Relaxed structures from a DFT study of an ordered monolayer of the phosphonic acid C18H39O3P (R-PO(OH)2 → RPO3H* + ½ H2, R = octadecyl) on bare Au(111)

They can include metastable forms, forms that only their symmetry keeps from distorting, and reference structures, such as a clean host or a free molecule. Many lattices were held, and may come from another functional. Learned potentials proposed many of the starting structures, and made any amorphous part.

A slab (12 Au, 18 C, 38 H, 3 O and 1 P atoms), relaxed in rev-vdW-DF2 with the first 6 atoms held:
72
Lattice="0 5.0219 0 -4.3491 -2.5109 0 0 0 54" pbc="T T F"
Au -1.45 -0.837 1
Au -2.899 1.674 1
Au 0 1.674 1
Au -2.899 -1.674 3.367
Au -1.45 0.837 3.367
Au 0 3.348 3.367
Au -0.013 0.013 5.75
Au -2.91 -0.012 5.765
Au -1.446 2.52 5.758
Au -1.481 -0.838 8.108
Au -2.927 1.693 8.102
Au -0.019 1.688 8.159
O -1.218 4.251 10.301
O -0.203 1.627 10.496
H -3.415 0.515 10.836
O -2.698 1.214 10.91
P -1.205 0.59 10.996
C -0.885 0.26 12.746
H -2.02 3.442 12.686
H -4.213 2.351 12.774
H -0.861 1.222 13.288
C -1.892 -0.716 13.365
H -2.885 -0.231 13.434
H -2.635 2.005 14.711
H -0.47 3.322 14.662
C -1.456 3.82 14.748
H -1.295 -0.334 15.417
C -2.451 2.857 15.395
H -3.43 -1.659 15.511
H -1.007 1.821 16.627
H -3.164 0.512 16.712
C -1.985 2.326 16.75
C -2.972 1.359 17.4
H -1.798 3.176 17.435
H -3.949 1.865 17.531
H -1.519 0.307 18.61
H -3.683 -0.988 18.715
C -2.493 0.819 18.747
C -3.481 -0.144 19.403
H -2.293 1.665 19.432
H -0.105 2.879 19.541
H -2.025 3.824 20.61
C -3 -0.689 20.747
H -4.187 2.524 20.703
C -3.987 -1.658 21.397
H -2.802 0.154 21.438
H -0.612 1.363 21.537
H -2.534 2.302 22.599
C -3.508 2.811 22.738
H -0.345 3.513 22.692
H -3.309 -1.371 23.432
C -0.147 4.353 23.385
H -1.122 -0.159 23.523
H -3.044 0.783 24.59
C -4.018 1.292 24.728
H -0.854 1.99 24.691
H -3.82 2.133 25.42
C -0.656 2.835 25.379
H -1.631 3.345 25.515
H -3.548 -0.726 26.585
H -1.351 0.48 26.721
C -0.173 2.296 26.724
H -4.317 0.634 27.404
C -1.155 1.337 27.393
H -2.131 1.845 27.523
H -4.049 -2.203 28.616
C -0.67 0.823 28.749
H -1.87 -1.001 28.796
C -1.664 -0.119 29.425
H -0.467 1.684 29.411
H -2.627 0.388 29.605
H -1.288 -0.478 30.396

A slab (12 Au, 18 C, 38 H, 3 O and 1 P atoms), relaxed in rev-vdW-DF2 with the first 6 atoms held:
72
Lattice="0 5.0219 0 -4.3491 -2.5109 0 0 0 54" pbc="T T F"
Au -1.45 -0.837 1
Au -2.899 1.674 1
Au 0 1.674 1
Au -2.899 -1.674 3.367
Au -1.45 0.837 3.367
Au 0 3.348 3.367
Au -2.928 -0.004 5.764
Au -0.008 -0.003 5.75
Au -1.458 2.489 5.757
Au -2.922 1.634 8.102
Au -1.483 4.159 8.104
Au -0.03 1.653 8.16
O -2.85 1.881 10.289
O -0.07 1.447 10.494
H -0.701 3.134 10.849
O -0.949 4.104 10.936
P -4.012 2.575 10.997
H -2.503 0.804 12.662
C -3.534 2.7 12.736
H -2.66 3.374 12.739
H -4.344 -1.819 13.293
H -4.091 0.722 13.433
C -3.178 1.343 13.35
H -1.598 2.081 14.623
H -1.539 -0.45 14.661
C -2.52 1.476 14.723
C -2.174 0.131 15.357
H -3.179 2.048 15.404
H -3.099 -0.465 15.484
H -0.536 0.854 16.569
H -0.492 3.351 16.639
C -1.463 0.261 16.702
C -1.113 3.94 17.34
H -2.093 0.845 17.399
H -2.04 3.351 17.486
H -3.804 2.152 18.525
H -3.767 -0.37 18.625
C -0.384 4.077 18.674
C -0.037 2.739 19.321
H -1.002 -0.349 19.372
H -0.966 2.154 19.471
H -2.729 0.955 20.507
H -2.692 3.456 20.63
C -3.659 0.372 20.657
C -3.319 -0.964 21.316
H -4.28 0.973 21.349
H -4.25 -1.547 21.459
H -1.675 -0.229 22.52
C -2.608 -0.812 22.66
H -1.639 2.271 22.654
H -3.239 -0.208 23.341
C -2.276 2.876 23.33
H -3.209 2.293 23.463
H -0.646 3.617 24.549
H -0.612 1.096 24.7
C -1.58 3.034 24.682
C -1.255 1.706 25.365
H -2.219 3.644 25.352
H -2.189 1.123 25.495
H -3.983 -0.056 26.589
C -0.571 1.876 26.722
H -3.951 2.451 26.766
C -0.252 0.555 27.42
H -1.213 2.495 27.379
H -1.185 -0.028 27.547
H -2.993 -1.198 28.652
C -3.927 -1.779 28.782
H -2.963 1.287 28.843
H -0.227 1.346 29.433
C -3.615 1.915 29.471
H -0.19 3.854 29.659
H -3.109 2.063 30.438

A slab (12 Au, 18 C, 38 H, 3 O and 1 P atoms), relaxed in rev-vdW-DF2 with the first 6 atoms held:
72
Lattice="0 5.0219 0 -4.3491 -2.5109 0 0 0 54" pbc="T T F"
Au -1.45 -0.837 1
Au -2.899 1.674 1
Au 0 1.674 1
Au -2.899 -1.674 3.367
Au -1.45 0.837 3.367
Au 0 3.348 3.367
Au -2.907 -0.015 5.748
Au -0.022 0.004 5.765
Au -1.445 2.51 5.753
Au -2.906 1.65 8.091
Au -0.028 1.664 8.133
Au -1.458 4.175 8.124
O -4.179 -0.691 10.374
O -1.584 4.018 10.403
H -4.124 1.777 10.771
O -3.159 2.043 10.848
P -2.955 -1.374 10.974
C -2.893 -0.996 12.745
H -2.914 0.108 12.797
H -0.753 3.752 12.858
H -3.823 -1.367 13.211
H -1.675 2.378 13.471
C -1.646 3.484 13.451
H -1.54 0.123 14.826
H -3.68 1.414 14.879
C -1.489 4.038 14.868
H -2.344 -1.3 15.497
C -0.175 3.632 15.535
H -0.122 2.528 15.618
H -0.036 0.344 16.819
H -2.167 1.654 16.9
C -4.328 1.752 16.914
C -3.002 1.379 17.575
H -0.818 3.976 17.578
H -2.943 0.278 17.691
H -2.853 3.147 18.812
H -0.63 1.947 18.916
C -2.793 2.047 18.934
C -1.464 1.684 19.596
H -3.627 1.776 19.611
H -1.408 0.585 19.729
H -1.301 3.468 20.812
H -3.438 -0.248 20.935
C -1.25 2.369 20.946
C -4.274 -0.508 21.613
H -2.087 2.112 21.625
H -4.221 -1.606 21.746
H -4.115 1.276 22.829
H -1.902 0.066 22.96
C -4.064 0.177 22.964
C -2.741 -0.189 23.635
H -0.554 2.432 23.64
H -2.692 -1.287 23.771
H -2.582 1.597 24.848
H -0.374 0.387 24.999
C -2.536 0.498 24.985
C -1.219 0.131 25.667
H -3.38 0.247 25.657
H -1.17 4.054 25.801
H -1.07 1.914 26.884
C -1.027 0.816 27.02
H -3.213 -1.809 27.063
C -4.069 -2.069 27.717
H -1.878 0.564 27.681
H -4.025 1.854 27.844
H -3.929 -0.299 28.951
C -3.891 -1.397 29.079
H -1.714 3.491 29.158
H -0.401 0.855 29.725
C -2.59 3.232 29.775
H -2.553 2.146 29.957
H -2.479 -1.283 30.746

A slab (12 Au, 18 C, 38 H, 3 O and 1 P atoms), relaxed in rev-vdW-DF2 with the first 6 atoms held:
72
Lattice="0 5.0219 0 -4.3491 -2.5109 0 0 0 54" pbc="T T F"
Au -1.45 -0.837 1
Au -2.899 1.674 1
Au 0 1.674 1
Au -2.899 -1.674 3.367
Au -1.45 0.837 3.367
Au 0 3.348 3.367
Au -1.463 2.501 5.748
Au -2.917 0.01 5.757
Au -4.341 2.514 5.766
Au -1.464 -0.835 8.078
Au -0.02 1.656 8.11
Au -2.936 1.658 8.165
O -0.122 1.904 10.38
O -2.712 1.589 10.477
O -1.682 3.92 10.638
H -2.642 -0.807 10.673
P -1.474 2.336 10.952
H -0.26 0.377 12.674
C -1.294 2.28 12.751
H -0.455 2.968 12.96
H -2.197 2.722 13.211
H -1.908 0.27 13.299
C -0.993 0.891 13.324
H -3.879 -0.903 14.739
C -0.451 0.991 14.752
H -3.791 1.586 14.759
H -1.172 1.546 15.386
C -0.136 4.67 15.407
H -1.059 4.061 15.473
H -2.938 2.908 16.717
H -2.881 0.38 16.818
C -3.866 2.307 16.797
H -0.199 0.383 17.443
C -3.544 0.977 17.475
H -0.125 2.894 17.581
H -1.953 1.73 18.731
C -2.883 1.139 18.844
H -1.909 -0.793 18.861
C -2.557 -0.188 19.526
H -3.541 1.74 19.502
H -3.489 -0.774 19.651
H -0.942 0.561 20.757
C -1.874 -0.026 20.884
H -0.905 3.061 20.889
H -2.519 0.579 21.551
C -1.544 3.667 21.561
H -2.477 3.083 21.694
H -4.267 1.901 22.779
H -4.229 -0.619 22.91
C -0.85 3.826 22.913
H -1.488 -0.591 23.586
C -0.516 2.497 23.586
H -1.447 1.912 23.725
H -3.232 0.734 24.792
H -3.187 -1.785 24.929
C -4.161 0.147 24.933
C -3.822 -1.181 25.605
H -0.448 3.262 25.61
H -0.402 0.743 25.747
H -2.187 -0.432 26.809
C -3.118 -1.016 26.952
H -2.141 2.074 26.969
H -3.753 -0.407 27.624
C -2.785 2.682 27.635
H -3.714 2.094 27.769
H -1.161 3.429 28.849
C -2.096 2.854 28.989
H -1.134 0.896 29.051
H -2.736 -1.549 29.644
C -1.786 1.527 29.678
H -2.71 0.957 29.869
H -1.28 1.68 30.644

A slab (28 Au, 36 C, 76 H, 6 O and 2 P atoms), relaxed in rev-vdW-DF2 with the first 14 atoms held:
148
Lattice="-2.8994 10.0437 0 -4.3491 -2.5109 0 0 0 54" pbc="T T F"
Au -4.349 -0.837 1
Au -1.45 -0.837 1
Au -2.899 1.674 1
Au -4.349 4.185 1
Au -1.45 4.185 1
Au -5.799 6.696 1
Au -2.899 6.696 1
Au -2.899 -1.674 3.367
Au -4.349 0.837 3.367
Au -1.45 0.837 3.367
Au -5.799 3.348 3.367
Au -2.899 3.348 3.367
Au -4.349 5.859 3.367
Au -2.899 8.37 3.367
Au -4.335 2.573 5.742
Au -1.431 2.566 5.719
Au -4.341 -2.467 5.767
Au -2.874 0.028 5.765
Au -5.783 5.055 5.787
Au -2.903 5.076 5.764
Au -4.326 7.593 5.768
Au -4.271 -0.712 8.087
Au -2.851 1.794 8.1
Au -1.39 4.275 8.117
Au -5.747 6.781 8.135
Au -2.831 6.794 8.132
Au -1.394 -0.737 8.203
Au -4.285 4.245 8.201
O -4.872 -0.589 10.198
O -3.292 6.693 10.276
O -1.397 -0.514 10.581
O -4.041 4.211 10.608
H -5.317 3.126 11.009
P -0.54 0.657 11.07
O -1.656 4.907 11.119
P -3.186 5.394 11.084
H -5.566 8.365 11.068
O -6.275 7.678 11.262
H -4.482 0.599 12.435
H -2.19 1.565 12.473
H -2.599 7.74 12.514
C -1.156 1.226 12.673
H -4.703 6.209 12.68
C -3.656 5.868 12.765
C -4.663 -0.135 13.24
C -2.763 6.992 13.311
H -1.217 0.371 13.368
H -3.643 4.976 13.416
H -3.675 -0.522 13.555
H -6.118 4.07 13.569
H -4.269 2.433 14.145
H -1.967 3.484 14.071
H -4.353 8.114 14.243
H -6.565 6.991 14.263
C -0.991 3.088 14.41
C -3.369 7.691 14.528
C -4.496 1.723 14.966
C -6.826 6.292 15.081
H -1.217 2.366 15.219
H -3.516 1.328 15.302
H -3.58 6.953 15.328
H -5.865 5.859 15.42
H -1.781 5.397 15.779
H -1.188 -0.042 15.89
H -4.058 4.318 15.88
H -3.443 -1.147 15.959
C -5.161 2.472 16.119
C -3.12 9.58 16.229
C -4.3 3.599 16.688
C -3.694 -1.85 16.778
H -5.408 1.757 16.928
H -3.327 3.187 17.021
H -5.627 7.775 17.12
H -3.375 8.881 17.051
H -5.931 4.757 17.518
H -0.967 1.849 17.583
H -3.847 6.183 17.601
H -3.23 0.757 17.673
C -4.958 4.344 17.849
C -4.348 -1.079 17.925
C -4.095 5.471 18.413
C -3.48 0.046 18.485
H -0.253 0.726 18.742
H -5.198 3.625 18.657
H -2.513 -0.371 18.826
H -3.124 5.056 18.751
H -5.719 6.647 19.228
H -5.109 1.221 19.296
H -3.629 8.059 19.313
H -3.023 2.641 19.397
C -4.141 0.803 19.637
C -4.752 6.228 19.567
C -3.882 7.351 20.128
C -3.276 1.928 20.206
H -4.394 0.091 20.448
H -5.003 5.517 20.378
H -2.311 1.51 20.549
H -2.915 6.932 20.469
H -5.503 8.537 20.935
H -0.514 -0.096 21.028
H -4.912 3.096 21.015
H -2.83 4.523 21.119
C -4.538 8.115 21.278
C -3.942 2.682 21.357
C -3.667 9.238 21.841
C -3.081 3.808 21.926
H -4.793 7.407 22.09
H -4.193 1.968 22.167
H -2.7 8.818 22.182
H -2.114 3.393 22.27
H -2.393 0.372 22.65
H -4.717 4.975 22.735
H -4.659 -0.718 22.753
H -2.639 6.404 22.852
C -1.427 -0.046 22.992
C -3.749 4.559 23.078
C -0.562 1.078 23.562
C -2.889 5.683 23.655
H -1.68 -0.758 23.802
H -3.943 -1.85 23.904
H -4.004 3.842 23.884
H -1.922 5.266 23.994
H -2.195 2.246 24.37
H -4.467 1.162 24.494
H -4.525 6.844 24.471
H -2.451 8.273 24.602
C -1.229 1.828 24.715
C -3.557 6.426 24.813
C -4.721 0.441 25.296
C -2.698 7.544 25.399
H -1.484 1.11 25.519
H -3.754 0.027 25.644
H -3.812 5.704 25.614
H -6.08 4.614 25.734
H -2.02 4.095 26.101
H -4.294 3.05 26.236
H -4.327 8.699 26.23
C -5.399 1.182 26.449
H -6.575 7.618 26.39
C -3.362 8.274 26.566
C -4.549 2.315 27.019
C -6.837 6.869 27.155
H -1.293 2.971 27.25
H -3.6 1.933 27.428
H -3.614 7.54 27.354
H -5.892 6.457 27.546
H -5.073 2.853 27.825
H -2.994 9.905 27.98

A slab (28 Au, 36 C, 76 H, 6 O and 2 P atoms), relaxed in rev-vdW-DF2 with the first 14 atoms held:
148
Lattice="-2.8994 10.0437 0 -4.3491 -2.5109 0 0 0 54" pbc="T T F"
Au -4.349 -0.837 1
Au -1.45 -0.837 1
Au -2.899 1.674 1
Au -4.349 4.185 1
Au -1.45 4.185 1
Au -5.799 6.696 1
Au -2.899 6.696 1
Au -2.899 -1.674 3.367
Au -4.349 0.837 3.367
Au -1.45 0.837 3.367
Au -5.799 3.348 3.367
Au -2.899 3.348 3.367
Au -4.349 5.859 3.367
Au -2.899 8.37 3.367
Au -4.349 -2.473 5.741
Au -5.801 5.046 5.748
Au -2.898 5.049 5.748
Au -2.877 0.031 5.765
Au -4.343 2.525 5.768
Au -1.454 2.548 5.771
Au -4.333 7.593 5.774
Au -4.311 -0.801 8.124
Au -4.37 4.247 8.099
Au -5.793 6.763 8.122
Au -2.887 6.76 8.108
Au -1.429 -0.771 8.197
Au -2.885 1.733 8.152
Au -1.419 4.204 8.151
O -3.14 6.393 10.264
O -1.228 -0.348 10.398
O -2.99 1.58 10.489
O -1.481 4.383 10.536
H -3.694 3.069 10.72
O -3.995 4.042 10.723
H -0.881 2.899 11.038
P -2.783 5.082 10.958
P -1.776 0.874 11.132
O -0.614 1.962 11.314
H -6.245 4.886 12.261
H -2.86 -0.6 12.573
C -2.828 5.492 12.714
C -2.207 0.262 12.785
H -3.887 5.748 12.887
C -1.936 6.68 13.101
H -1.27 -0.131 13.221
H -3.68 1.806 13.207
H -5.251 3.817 13.263
H -2.609 4.593 13.312
C -2.902 1.234 13.75
H -1.454 2.855 13.765
H -5.824 6.764 13.913
H -3.485 7.757 14.143
C -2.459 7.398 14.345
H -3.446 0.633 14.502
C -1.965 2.193 14.487
C -5.939 6.068 14.769
H -1.158 1.608 14.972
H -4.92 5.707 15.01
H -3.539 3.562 15.086
H -2.546 6.686 15.187
H -5.684 2.2 15.513
H -2.569 -1.354 15.567
C -2.688 3.023 15.551
H -3.158 9.72 15.725
C -6.497 6.829 15.969
H -3.144 2.345 16.298
C -1.785 4.03 16.262
C -5.61 7.989 16.414
H -5.281 0.984 16.725
H -4.601 7.604 16.658
H -6.636 6.13 16.816
H -3.374 5.368 16.876
H -5.518 4.045 17.211
H -2.167 0.534 17.251
C -2.502 4.857 17.331
H -4.262 -0.885 17.362
C -3.265 -1.294 17.615
C -5.945 3.384 17.991
C -2.357 -0.163 18.091
H -2.922 4.184 18.103
H -1.367 -0.579 18.363
H -5.077 2.872 18.453
H -6.336 8.044 18.451
H -3.167 7.261 18.592
H -1.795 2.424 18.932
H -5.305 5.929 18.891
H -3.909 1.039 18.996
C -2.296 6.749 19.049
C -2.926 0.614 19.276
C -5.723 5.278 19.684
C -2.011 1.733 19.769
H -2.715 6.096 19.838
H -3.131 -0.085 20.11
H -1.034 1.305 20.064
H -4.851 4.764 20.135
H -2.923 9.172 20.295
H -3.574 2.948 20.64
H -1.467 4.336 20.609
H -5.046 7.822 20.572
C -6.402 6.144 20.745
C -2.597 2.521 20.939
C -1.688 3.641 21.442
C -5.465 7.178 21.369
H -2.469 8.008 21.541
H -5.061 0.704 21.742
H -2.819 1.828 21.774
H -4.595 6.658 21.818
H -4.102 -1.469 21.983
H -1.868 -0.322 22.258
H -5.525 3.741 22.3
H -3.264 4.842 22.31
C -6.134 8.05 22.43
C -2.285 4.421 22.612
C -2.289 -0.967 23.054
C -5.737 3.035 23.126
H -6.554 7.407 23.226
H -4.756 2.617 23.422
H -2.506 3.722 23.442
H -4.321 8.549 23.499
H -3.81 0.443 23.675
H -1.582 1.572 23.971
H -5.268 5.65 24.011
H -2.98 6.715 24.008
C -2.951 -0.096 24.122
C -1.994 6.306 24.305
C -1.995 0.911 24.758
C -5.464 4.929 24.828
H -3.381 -0.742 24.909
H -4.474 4.525 25.114
H -2.201 5.596 25.129
H -1.126 0.371 25.182
H -3.516 2.295 25.442
H -1.284 3.438 25.659
H -5.011 7.547 25.723
H -2.722 8.563 25.736
C -2.635 1.765 25.853
C -6.074 5.667 26.021
C -1.672 2.784 26.462
C -5.206 6.818 26.526
H -3.026 1.106 26.653
H -6.253 4.947 26.841
H -0.792 2.253 26.868
H -4.228 6.453 26.881
H -3.189 4.181 27.177
H -5.686 7.356 27.36
C -2.309 3.636 27.558
H -1.602 4.381 27.957
H -2.649 3.01 28.4

A slab (28 Au, 36 C, 76 H, 6 O and 2 P atoms), relaxed in rev-vdW-DF2 with the first 14 atoms held:
148
Lattice="-2.8994 10.0437 0 -4.3491 -2.5109 0 0 0 54" pbc="T T F"
Au -4.349 -0.837 1
Au -1.45 -0.837 1
Au -2.899 1.674 1
Au -4.349 4.185 1
Au -1.45 4.185 1
Au -5.799 6.696 1
Au -2.899 6.696 1
Au -2.899 -1.674 3.367
Au -4.349 0.837 3.367
Au -1.45 0.837 3.367
Au -5.799 3.348 3.367
Au -2.899 3.348 3.367
Au -4.349 5.859 3.367
Au -2.899 8.37 3.367
Au -4.351 -2.467 5.735
Au -5.804 5.05 5.749
Au -2.883 0.037 5.761
Au -4.35 2.529 5.77
Au -1.461 2.554 5.771
Au -2.903 5.053 5.75
Au -4.337 7.598 5.774
Au -4.323 -0.786 8.12
Au -2.898 1.749 8.15
Au -4.38 4.26 8.106
Au -5.805 6.773 8.117
Au -2.897 6.768 8.111
Au -1.443 -0.764 8.182
Au -1.431 4.219 8.162
O -3.145 6.409 10.267
O -1.171 -0.288 10.364
O -2.993 1.585 10.467
O -1.49 4.407 10.587
H -3.701 3.09 10.734
O -4.002 4.061 10.749
P -2.796 5.108 10.984
P -1.778 0.891 11.123
H -0.927 2.939 11.087
O -0.66 2.004 11.382
H -6.334 4.965 12.266
H -2.819 -0.693 12.477
C -2.243 0.21 12.737
C -2.884 5.561 12.731
H -3.946 5.824 12.868
H -3.841 1.637 13.093
C -2.004 6.761 13.107
H -1.304 -0.123 13.217
H -5.313 3.912 13.256
H -2.681 4.679 13.36
C -3.058 1.112 13.672
H -1.723 2.824 13.786
H -5.964 6.877 13.903
H -3.561 7.801 14.17
H -3.6 0.463 14.386
C -2.521 7.475 14.357
C -2.231 2.12 14.471
C -6.027 6.173 14.759
H -1.417 1.585 15
H -3.913 3.39 14.971
H -4.99 5.845 14.96
H -2.572 6.766 15.207
C -3.078 2.881 15.491
H -2.69 -1.244 15.583
H -1.838 4.652 15.63
H -3.245 9.777 15.774
C -6.567 6.91 15.984
H -3.557 2.156 16.177
C -2.298 3.908 16.309
C -5.7 8.089 16.426
H -4.678 7.729 16.65
H -1.45 3.407 16.819
H -4.028 5.095 16.838
H -6.665 6.197 16.827
H -2.315 0.643 17.3
C -3.161 4.627 17.345
H -4.378 -0.843 17.399
H -1.99 6.442 17.432
C -3.366 -1.22 17.641
H -3.593 3.884 18.043
C -2.5 -0.061 18.134
C -2.407 5.693 18.134
H -1.505 -0.444 18.432
H -3.507 -1.942 18.471
H -1.529 5.232 18.629
H -4.164 6.829 18.696
H -4.117 1.095 18.987
H -2.018 2.531 19.038
H -6.51 5.753 19.161
C -3.263 6.405 19.181
C -3.134 0.694 19.305
C -2.277 1.833 19.857
H -3.635 5.668 19.917
C -2.505 7.517 19.904
H -3.354 -0.02 20.124
H -1.315 1.427 20.223
H -5.931 4.586 20.351
H -3.91 3.047 20.6
H -4.249 8.626 20.56
H -1.798 4.42 20.8
H -6.579 7.585 20.87
C -2.967 2.607 20.983
C -3.31 8.228 20.992
C -2.106 3.712 21.593
C -6.874 6.851 21.647
H -3.271 1.899 21.781
H -3.619 7.496 21.763
H -1.168 3.273 21.984
H -5.923 6.448 22.048
H -3.755 4.915 22.324
H -1.322 0.455 22.377
H -6.007 3.792 22.536
H -3.606 -0.62 22.577
C -2.812 4.48 22.713
C -0.369 0.046 22.766
C -1.958 5.589 23.327
C -3.885 -1.338 23.375
H -3.117 3.77 23.508
H -3.549 9.367 23.555
H -5.363 2.644 23.711
H -5.825 8.288 23.744
H -3.614 6.77 24.07
H -1.185 2.345 24.152
H -3.457 1.251 24.267
H -5.882 5.673 24.279
C -4.574 -0.584 24.512
C -2.664 6.345 24.453
C -3.707 0.539 25.08
C -6.169 4.95 25.067
H -2.958 5.63 25.247
H -0.488 1.217 25.32
H -2.738 0.119 25.415
H -5.219 4.526 25.443
H -3.477 8.632 25.817
H -5.335 1.699 25.92
H -3.293 3.157 25.93
H -5.723 7.536 26.081
C -4.352 1.301 26.239
C -2.532 8.201 26.202
C -3.486 2.449 26.759
C -6.031 6.791 26.833
H -2.831 7.471 26.978
H -4.566 0.596 27.067
H -2.495 2.054 27.052
H -5.113 6.374 27.278
H -6.58 7.322 27.628
H -5.101 3.603 27.673
C -4.112 3.192 27.94
H -3.479 4.03 28.275
H -4.255 2.517 28.8

A slab (28 Au, 36 C, 76 H, 6 O and 2 P atoms), relaxed in rev-vdW-DF2 with the first 14 atoms held:
148
Lattice="-2.8994 10.0437 0 -4.3491 -2.5109 0 0 0 54" pbc="T T F"
Au -4.349 -0.837 1
Au -1.45 -0.837 1
Au -2.899 1.674 1
Au -4.349 4.185 1
Au -1.45 4.185 1
Au -5.799 6.696 1
Au -2.899 6.696 1
Au -2.899 -1.674 3.367
Au -4.349 0.837 3.367
Au -1.45 0.837 3.367
Au -5.799 3.348 3.367
Au -2.899 3.348 3.367
Au -4.349 5.859 3.367
Au -2.899 8.37 3.367
Au -4.341 2.532 5.729
Au -5.812 5.088 5.71
Au -2.899 5.065 5.704
Au -2.887 0.049 5.828
Au -0.018 0.062 5.821
Au -1.444 2.536 5.781
Au -4.381 7.616 5.767
Au -2.892 6.764 8.026
Au -4.355 4.276 8.072
Au -1.478 4.323 8.12
Au -5.798 6.789 8.12
Au -4.381 -0.714 8.172
Au -2.929 1.831 8.183
Au -1.468 -0.723 8.287
O -4.111 -0.507 10.345
O -5.711 6.159 10.371
H -4.08 6.591 10.549
O -3.095 6.81 10.46
O -3.337 1.99 10.553
O -3.899 9.224 10.709
H -2.099 3.14 10.895
O -1.412 3.878 10.943
P -4.234 0.847 11.043
P -2.725 8.314 10.996
H -0.715 1.206 12.655
H -5.695 5.099 12.744
H -3.589 6.207 12.702
H -2.883 0.11 12.807
C -3.909 0.518 12.79
C -2.379 8.001 12.756
H -3.904 1.473 13.347
H -6.699 6.456 13.289
C -4.905 -0.487 13.383
C -3.294 6.974 13.438
H -1.537 2.515 13.526
H -4.228 7.454 13.783
H -5.979 3.349 14.236
H -3.641 4.386 14.293
H -3.424 -1.54 14.544
H -1.26 -0.353 14.487
C -2.602 6.249 14.595
C -4.419 -1.079 14.707
C -3.43 5.082 15.13
C -1.015 0.378 15.281
H -2.367 6.955 15.414
H -4.256 -0.274 15.45
H -4.415 5.451 15.477
H -1.976 0.849 15.562
H -1.78 3.913 15.901
H -3.825 2.455 15.986
H -6.699 6.733 16.19
H -4.474 7.868 16.187
C -2.749 4.312 16.261
C -3.328 9.677 16.479
C -3.599 3.167 16.806
C -4.23 8.565 17.011
H -4.58 3.564 17.134
H -2.501 5.009 17.085
H -2.298 -1.049 17.335
H -0.206 0.351 17.293
H -1.966 2.015 17.64
H -4.031 0.567 17.702
H -4.709 5.949 17.846
H -2.628 7.372 17.842
C -2.944 2.419 17.965
C -3.606 7.781 18.164
C -3.804 1.284 18.516
C -4.484 6.643 18.678
H -4.784 1.688 18.838
H -2.717 3.134 18.779
H -5.461 7.049 19.003
H -3.377 8.473 18.999
H -4.244 -1.309 19.408
H -2.174 0.138 19.36
H -4.946 4.026 19.525
H -2.869 5.462 19.505
C -3.154 0.539 19.681
C -3.849 5.866 19.829
C -4.013 -0.599 20.227
C -4.719 4.726 20.352
H -2.932 1.255 20.495
H -4.992 -0.197 20.555
H -5.696 5.13 20.679
H -3.622 6.563 20.66
H -5.284 8.282 21.049
H -3.008 9.356 21.105
H -5.173 2.115 21.216
H -3.096 3.558 21.182
C -3.359 -1.356 21.381
C -4.077 3.958 21.506
C -7.121 7.552 21.926
C -4.941 2.818 22.039
H -3.125 -0.648 22.2
H -0.849 0.423 22.259
H -3.851 4.662 22.332
H -5.916 3.223 22.372
H -5.493 6.382 22.738
H -3.218 7.459 22.809
H -3.31 1.653 22.858
H -1.031 2.719 22.931
C -6.465 6.79 23.075
C -4.287 2.058 23.191
C -2.976 8.167 23.627
C -5.145 0.922 23.744
H -6.223 7.497 23.892
H -4.05 2.767 24.008
H -3.95 8.573 23.966
H -1.769 3.838 24.079
H -5.689 4.493 24.43
H -3.403 5.559 24.521
H -3.505 -0.229 24.562
H -1.22 0.832 24.671
C -2.311 7.409 24.774
C -4.48 0.177 24.899
C -3.163 6.273 25.334
C -0.981 1.557 25.473
H -6.417 5.608 25.588
H -4.237 0.896 25.707
H -4.137 6.673 25.678
H -1.952 1.964 25.811
H -1.515 5.132 26.138
H -3.588 3.656 26.231
H -3.688 -2.093 26.293
H -4.328 9.008 26.443
C -2.49 5.522 26.483
C -0.308 0.826 26.635
C -3.339 4.376 27.028
C -1.165 -0.296 27.216
H -2.26 6.235 27.296
H -4.415 -0.954 27.428
H -4.291 4.749 27.44
H -2.108 0.099 27.627
H -2.818 3.824 27.827
H -3.542 9.213 28.026

A slab (28 Au atoms), relaxed in rev-vdW-DF2 with the first 14 atoms held:
28
Lattice="-2.8994 10.0437 0 -4.3491 -2.5109 0 0 0 54" pbc="T T F"
Au -4.349 -0.837 1
Au -1.45 -0.837 1
Au -2.899 1.674 1
Au -4.349 4.185 1
Au -1.45 4.185 1
Au -5.799 6.696 1
Au -2.899 6.696 1
Au -2.899 -1.674 3.367
Au -4.349 0.837 3.367
Au -1.45 0.837 3.367
Au -5.799 3.348 3.367
Au -2.899 3.348 3.367
Au -4.349 5.859 3.367
Au -2.899 8.37 3.367
Au -4.332 -2.485 5.747
Au -2.879 0.027 5.75
Au -4.331 2.536 5.75
Au -5.779 5.048 5.745
Au -4.329 7.56 5.746
Au -1.433 2.537 5.752
Au -2.881 5.048 5.75
Au -4.309 -0.786 8.179
Au -1.408 -0.787 8.172
Au -2.859 1.724 8.178
Au -4.311 4.233 8.177
Au -1.41 4.233 8.181
Au -5.759 6.744 8.171
Au -2.863 6.742 8.172
